Relaxed crystal structures

CaW15Rh48 (Fmm2), relaxed in r2SCAN:
{"group": "Fmm2", "cell": {"a": 10.941, "b": 17.438, "c": 18.953}, "sites": [["Ca", "4a", 0, 0, 0], ["W", "4a", 0, 0, 0.4993], ["W", "8b", 0.25, 0.25, 0.2494], ["W", "8c", 0, 0.1235, 0.8342], ["W", "8c", 0, 0.1254, 0.333], ["W", "8c", 0, 0.2479, 0.9998], ["W", "8d", 0.2491, 0, 0.2497], ["W", "16e", 0.2481, 0.1239, 0.0824], ["Rh", "4a", 0, 0, 0.2499], ["Rh", "4a", 0, 0, 0.7491], ["Rh", "8b", 0.25, 0.25, 0.0002], ["Rh", "8c", 0, 0.1247, 0.583], ["Rh", "8c", 0, 0.1294, 0.0858], ["Rh", "8c", 0, 0.2491, 0.7497], ["Rh", "8d", 0.1239, 0, 0.6249], ["Rh", "8d", 0.1247, 0, 0.3746], ["Rh", "8d", 0.128, 0, 0.1281], ["Rh", "8d", 0.1283, 0, 0.8715], ["Rh", "8d", 0.2435, 0, 0.4995], ["Rh", "16e", 0.1243, 0.126, 0.4577], ["Rh", "16e", 0.1252, 0.1245, 0.7081], ["Rh", "16e", 0.1249, 0.1263, 0.2085], ["Rh", "16e", 0.125, 0.2495, 0.3739], ["Rh", "16e", 0.1256, 0.2485, 0.6251], ["Rh", "16e", 0.1289, 0.1287, 0.9566], ["Rh", "16e", 0.2493, 0.1256, 0.3326]]}

MgW15Rh48 (Fmm2), relaxed in r2SCAN:
{"group": "Fmm2", "cell": {"a": 10.925, "b": 17.393, "c": 18.922}, "sites": [["Mg", "4a", 0, 0, 0], ["W", "4a", 0, 0, 0.5005], ["W", "8b", 0.25, 0.25, 0.2503], ["W", "8c", 0, 0.1237, 0.166], ["W", "8c", 0, 0.1253, 0.6668], ["W", "8c", 0, 0.2475, 0], ["W", "8d", 0.2493, 0, 0.7501], ["W", "16e", 0.2488, 0.1241, 0.9173], ["Rh", "4a", 0, 0, 0.2504], ["Rh", "4a", 0, 0, 0.7501], ["Rh", "8b", 0.25, 0.25, 0.0001], ["Rh", "8c", 0, 0.1249, 0.4168], ["Rh", "8c", 0, 0.1274, 0.9155], ["Rh", "8c", 0, 0.2494, 0.25], ["Rh", "8d", 0.1244, 0, 0.3751], ["Rh", "8d", 0.1249, 0, 0.6251], ["Rh", "8d", 0.1264, 0, 0.1267], ["Rh", "8d", 0.1266, 0, 0.8736], ["Rh", "8d", 0.2468, 0, 0.5002], ["Rh", "16e", 0.1252, 0.1247, 0.2918], ["Rh", "16e", 0.1247, 0.1256, 0.5419], ["Rh", "16e", 0.1249, 0.1257, 0.7916], ["Rh", "16e", 0.1253, 0.2493, 0.3749], ["Rh", "16e", 0.125, 0.2498, 0.6255], ["Rh", "16e", 0.1268, 0.127, 0.0424], ["Rh", "16e", 0.2496, 0.1253, 0.667]]}

W15Rh48Cu (Fmm2), relaxed in r2SCAN:
{"group": "Fmm2", "cell": {"a": 10.913, "b": 17.38, "c": 18.9}, "sites": [["W", "4a", 0, 0, 0], ["W", "8b", 0.25, 0.25, 0.25], ["W", "8c", 0, 0.1236, 0.3341], ["W", "8c", 0, 0.1253, 0.8337], ["W", "8c", 0, 0.2477, 0.5003], ["W", "8d", 0.2495, 0, 0.7502], ["W", "16e", 0.2493, 0.124, 0.5831], ["Rh", "4a", 0, 0, 0.2499], ["Rh", "4a", 0, 0, 0.7503], ["Rh", "8b", 0.25, 0.25, 0], ["Rh", "8c", 0, 0.1249, 0.0835], ["Rh", "8c", 0, 0.1267, 0.5836], ["Rh", "8c", 0, 0.2496, 0.2503], ["Rh", "8d", 0.1244, 0, 0.1253], ["Rh", "8d", 0.1248, 0, 0.8753], ["Rh", "8d", 0.1257, 0, 0.3746], ["Rh", "8d", 0.1257, 0, 0.6259], ["Rh", "8d", 0.2485, 0, 0.0001], ["Rh", "16e", 0.1252, 0.1248, 0.2085], ["Rh", "16e", 0.125, 0.1255, 0.9584], ["Rh", "16e", 0.1251, 0.1264, 0.4586], ["Rh", "16e", 0.1248, 0.1256, 0.7086], ["Rh", "16e", 0.1251, 0.2498, 0.1253], ["Rh", "16e", 0.1252, 0.2498, 0.3751], ["Rh", "16e", 0.2496, 0.1253, 0.8335], ["Cu", "4a", 0, 0, 0.5003]]}

YW15Rh48 (Fmm2), relaxed in r2SCAN:
{"group": "Fmm2", "cell": {"a": 10.953, "b": 17.434, "c": 18.973}, "sites": [["Y", "4a", 0, 0, 0], ["W", "4a", 0, 0, 0.4993], ["W", "8b", 0.25, 0.25, 0.2495], ["W", "8c", 0, 0.1239, 0.834], ["W", "8c", 0, 0.1253, 0.3329], ["W", "8c", 0, 0.2485, 0.9998], ["W", "8d", 0.2492, 0, 0.2498], ["W", "16e", 0.2484, 0.1241, 0.0825], ["Rh", "4a", 0, 0, 0.25], ["Rh", "4a", 0, 0, 0.7491], ["Rh", "8b", 0.25, 0.25, 0.0004], ["Rh", "8c", 0, 0.1247, 0.583], ["Rh", "8c", 0, 0.1294, 0.086], ["Rh", "8c", 0, 0.249, 0.7497], ["Rh", "8d", 0.1239, 0, 0.625], ["Rh", "8d", 0.1246, 0, 0.3746], ["Rh", "8d", 0.1283, 0, 0.1282], ["Rh", "8d", 0.1283, 0, 0.8713], ["Rh", "8d", 0.2432, 0, 0.4996], ["Rh", "16e", 0.1241, 0.1259, 0.4577], ["Rh", "16e", 0.1253, 0.1245, 0.7082], ["Rh", "16e", 0.125, 0.1263, 0.2086], ["Rh", "16e", 0.1248, 0.2494, 0.3739], ["Rh", "16e", 0.1258, 0.2485, 0.6251], ["Rh", "16e", 0.1291, 0.1287, 0.9565], ["Rh", "16e", 0.2492, 0.1257, 0.3325]]}

YW15Rh48 (Fmm2), relaxed in PBEsol:
{"group": "Fmm2", "cell": {"a": 10.898, "b": 17.371, "c": 18.878}, "sites": [["Y", "4a", 0, 0, 0], ["W", "4a", 0, 0, 0.4994], ["W", "8b", 0.25, 0.25, 0.2495], ["W", "8c", 0, 0.1239, 0.834], ["W", "8c", 0, 0.1253, 0.333], ["W", "8c", 0, 0.2487, 0.9999], ["W", "8d", 0.2492, 0, 0.2498], ["W", "16e", 0.2485, 0.1241, 0.0826], ["Rh", "4a", 0, 0, 0.2499], ["Rh", "4a", 0, 0, 0.7491], ["Rh", "8b", 0.25, 0.25, 0.0002], ["Rh", "8c", 0, 0.1248, 0.5831], ["Rh", "8c", 0, 0.1291, 0.0859], ["Rh", "8c", 0, 0.2492, 0.7497], ["Rh", "8d", 0.1239, 0, 0.6251], ["Rh", "8d", 0.1247, 0, 0.3747], ["Rh", "8d", 0.1279, 0, 0.1281], ["Rh", "8d", 0.1283, 0, 0.8716], ["Rh", "8d", 0.2436, 0, 0.4995], ["Rh", "16e", 0.1243, 0.1258, 0.4578], ["Rh", "16e", 0.1251, 0.1246, 0.7081], ["Rh", "16e", 0.1249, 0.1261, 0.2085], ["Rh", "16e", 0.125, 0.2495, 0.3741], ["Rh", "16e", 0.1256, 0.2486, 0.6252], ["Rh", "16e", 0.129, 0.1285, 0.9566], ["Rh", "16e", 0.2493, 0.1256, 0.3327]]}

CaW15Rh48 (Fmm2), relaxed in PBEsol:
{"group": "Fmm2", "cell": {"a": 10.889, "b": 17.369, "c": 18.862}, "sites": [["Ca", "4a", 0, 0, 0], ["W", "4a", 0, 0, 0.4993], ["W", "8b", 0.25, 0.25, 0.2495], ["W", "8c", 0, 0.1236, 0.8342], ["W", "8c", 0, 0.1254, 0.333], ["W", "8c", 0, 0.2481, 0.9999], ["W", "8d", 0.2492, 0, 0.2498], ["W", "16e", 0.2482, 0.1239, 0.0824], ["Rh", "4a", 0, 0, 0.2498], ["Rh", "4a", 0, 0, 0.7491], ["Rh", "8b", 0.25, 0.25, 0], ["Rh", "8c", 0, 0.1248, 0.5831], ["Rh", "8c", 0, 0.1291, 0.0857], ["Rh", "8c", 0, 0.2492, 0.7497], ["Rh", "8d", 0.1239, 0, 0.625], ["Rh", "8d", 0.1248, 0, 0.3747], ["Rh", "8d", 0.1277, 0, 0.1279], ["Rh", "8d", 0.1282, 0, 0.8718], ["Rh", "8d", 0.244, 0, 0.4994], ["Rh", "16e", 0.1244, 0.1259, 0.4578], ["Rh", "16e", 0.1251, 0.1246, 0.7081], ["Rh", "16e", 0.1248, 0.1261, 0.2084], ["Rh", "16e", 0.1254, 0.2487, 0.6252], ["Rh", "16e", 0.1251, 0.2495, 0.3741], ["Rh", "16e", 0.1287, 0.1285, 0.9567], ["Rh", "16e", 0.2493, 0.1256, 0.3328]]}

ScW15Rh48 (Fmm2), relaxed in r2SCAN:
{"group": "Fmm2", "cell": {"a": 10.936, "b": 17.396, "c": 18.942}, "sites": [["Sc", "4a", 0, 0, 0], ["W", "4a", 0, 0, 0.5005], ["W", "8b", 0.25, 0.25, 0.2503], ["W", "8c", 0, 0.1239, 0.1659], ["W", "8c", 0, 0.1253, 0.6668], ["W", "8c", 0, 0.2482, 0], ["W", "8d", 0.2494, 0, 0.7501], ["W", "16e", 0.2487, 0.1242, 0.9173], ["Rh", "4a", 0, 0, 0.2504], ["Rh", "4a", 0, 0, 0.75], ["Rh", "8b", 0.25, 0.25, 0.4998], ["Rh", "8c", 0, 0.1249, 0.4169], ["Rh", "8c", 0, 0.1275, 0.9151], ["Rh", "8c", 0, 0.2494, 0.2501], ["Rh", "8d", 0.1244, 0, 0.375], ["Rh", "8d", 0.1248, 0, 0.6252], ["Rh", "8d", 0.1268, 0, 0.127], ["Rh", "8d", 0.1269, 0, 0.8733], ["Rh", "8d", 0.2462, 0, 0.5002], ["Rh", "16e", 0.1245, 0.1256, 0.5419], ["Rh", "16e", 0.1252, 0.1247, 0.2918], ["Rh", "16e", 0.125, 0.1257, 0.7915], ["Rh", "16e", 0.1254, 0.2491, 0.3749], ["Rh", "16e", 0.1249, 0.2497, 0.6256], ["Rh", "16e", 0.1274, 0.1271, 0.0426], ["Rh", "16e", 0.2495, 0.1254, 0.6671]]}

NbW15Rh48 (Fmm2), relaxed in r2SCAN:
{"group": "Fmm2", "cell": {"a": 10.938, "b": 17.372, "c": 18.946}, "sites": [["Nb", "4a", 0, 0, 0], ["W", "4a", 0, 0, 0.5002], ["W", "8b", 0.25, 0.25, 0.2501], ["W", "8c", 0, 0.1246, 0.1663], ["W", "8c", 0, 0.1251, 0.6667], ["W", "8c", 0, 0.2495, 0], ["W", "8d", 0.2497, 0, 0.75], ["W", "16e", 0.2494, 0.1247, 0.9169], ["Rh", "4a", 0, 0, 0.2501], ["Rh", "4a", 0, 0, 0.7499], ["Rh", "8b", 0.25, 0.25, 0.4998], ["Rh", "8c", 0, 0.125, 0.4168], ["Rh", "8c", 0, 0.126, 0.916], ["Rh", "8c", 0, 0.2498, 0.25], ["Rh", "8d", 0.1248, 0, 0.375], ["Rh", "8d", 0.1248, 0, 0.6251], ["Rh", "8d", 0.1257, 0, 0.126], ["Rh", "8d", 0.126, 0, 0.8742], ["Rh", "8d", 0.2482, 0, 0.4999], ["Rh", "16e", 0.1252, 0.1249, 0.2916], ["Rh", "16e", 0.1246, 0.1252, 0.5417], ["Rh", "16e", 0.1252, 0.1253, 0.7915], ["Rh", "16e", 0.1253, 0.2496, 0.375], ["Rh", "16e", 0.1248, 0.2499, 0.6253], ["Rh", "16e", 0.126, 0.1258, 0.0421], ["Rh", "16e", 0.2498, 0.1252, 0.6669]]}

TiW15Rh48 (Fmm2), relaxed in r2SCAN:
{"group": "Fmm2", "cell": {"a": 10.929, "b": 17.363, "c": 18.93}, "sites": [["Ti", "4a", 0, 0, 0], ["W", "4a", 0, 0, 0.5002], ["W", "8b", 0.25, 0.25, 0.2501], ["W", "8c", 0, 0.1243, 0.1662], ["W", "8c", 0, 0.1252, 0.6667], ["W", "8c", 0, 0.2487, 0], ["W", "8d", 0.2497, 0, 0.75], ["W", "16e", 0.2493, 0.1245, 0.917], ["Rh", "4a", 0, 0, 0.2501], ["Rh", "4a", 0, 0, 0.75], ["Rh", "8b", 0.25, 0.25, 0.4999], ["Rh", "8c", 0, 0.125, 0.4168], ["Rh", "8c", 0, 0.1256, 0.9162], ["Rh", "8c", 0, 0.2498, 0.25], ["Rh", "8d", 0.1254, 0, 0.1257], ["Rh", "8d", 0.1249, 0, 0.3751], ["Rh", "8d", 0.1249, 0, 0.625], ["Rh", "8d", 0.1258, 0, 0.8745], ["Rh", "8d", 0.2487, 0, 0.5], ["Rh", "16e", 0.1251, 0.1249, 0.2917], ["Rh", "16e", 0.1247, 0.1253, 0.5417], ["Rh", "16e", 0.1251, 0.1252, 0.7916], ["Rh", "16e", 0.1249, 0.25, 0.1252], ["Rh", "16e", 0.1252, 0.2498, 0.375], ["Rh", "16e", 0.1257, 0.1255, 0.0419], ["Rh", "16e", 0.2498, 0.1251, 0.6668]]}

W15MoRh48 (Fmm2), relaxed in r2SCAN:
{"group": "Fmm2", "cell": {"a": 10.932, "b": 17.358, "c": 18.936}, "sites": [["W", "4a", 0, 0, 0], ["W", "8b", 0.25, 0.25, 0.2501], ["W", "8c", 0, 0.125, 0.1667], ["W", "8c", 0, 0.1248, 0.6666], ["W", "8c", 0, 0.25, 0], ["W", "8d", 0.2499, 0, 0.7501], ["W", "16e", 0.2498, 0.1249, 0.4168], ["Mo", "4a", 0, 0, 0.5], ["Rh", "4a", 0, 0, 0.2499], ["Rh", "4a", 0, 0, 0.75], ["Rh", "8b", 0.25, 0.25, 0.4999], ["Rh", "8c", 0, 0.1251, 0.4169], ["Rh", "8c", 0, 0.125, 0.9168], ["Rh", "8c", 0, 0.25, 0.2499], ["Rh", "8d", 0.1247, 0, 0.1251], ["Rh", "8d", 0.1252, 0, 0.375], ["Rh", "8d", 0.1251, 0, 0.6252], ["Rh", "8d", 0.1251, 0, 0.8751], ["Rh", "8d", 0.2498, 0, 0], ["Rh", "16e", 0.1248, 0.125, 0.0417], ["Rh", "16e", 0.1252, 0.125, 0.2916], ["Rh", "16e", 0.1247, 0.1251, 0.5416], ["Rh", "16e", 0.1252, 0.125, 0.7916], ["Rh", "16e", 0.1248, 0.25, 0.1251], ["Rh", "16e", 0.1252, 0.25, 0.3751], ["Rh", "16e", 0.2499, 0.125, 0.1668]]}

W15CrRh48 (Fmm2), relaxed in r2SCAN:
{"group": "Fmm2", "cell": {"a": 10.924, "b": 17.36, "c": 18.923}, "sites": [["W", "4a", 0, 0, 0], ["W", "8b", 0.25, 0.25, 0.2499], ["W", "8c", 0, 0.124, 0.3336], ["W", "8c", 0, 0.1252, 0.8334], ["W", "8c", 0, 0.2491, 0.5001], ["W", "8d", 0.2499, 0, 0.75], ["W", "16e", 0.2497, 0.1243, 0.5832], ["Cr", "4a", 0, 0, 0.5001], ["Rh", "4a", 0, 0, 0.2497], ["Rh", "4a", 0, 0, 0.7502], ["Rh", "8b", 0.25, 0.25, 0.0001], ["Rh", "8c", 0, 0.1251, 0.0832], ["Rh", "8c", 0, 0.1255, 0.583], ["Rh", "8c", 0, 0.2498, 0.2502], ["Rh", "8d", 0.1246, 0, 0.1251], ["Rh", "8d", 0.1247, 0, 0.8749], ["Rh", "8d", 0.1257, 0, 0.3742], ["Rh", "8d", 0.1259, 0, 0.6258], ["Rh", "8d", 0.2487, 0, 0.0001], ["Rh", "16e", 0.1252, 0.125, 0.2084], ["Rh", "16e", 0.1248, 0.1253, 0.7085], ["Rh", "16e", 0.1248, 0.1252, 0.9582], ["Rh", "16e", 0.1245, 0.1256, 0.4585], ["Rh", "16e", 0.1249, 0.2498, 0.3749], ["Rh", "16e", 0.1253, 0.2499, 0.6249], ["Rh", "16e", 0.2496, 0.1252, 0.8333]]}
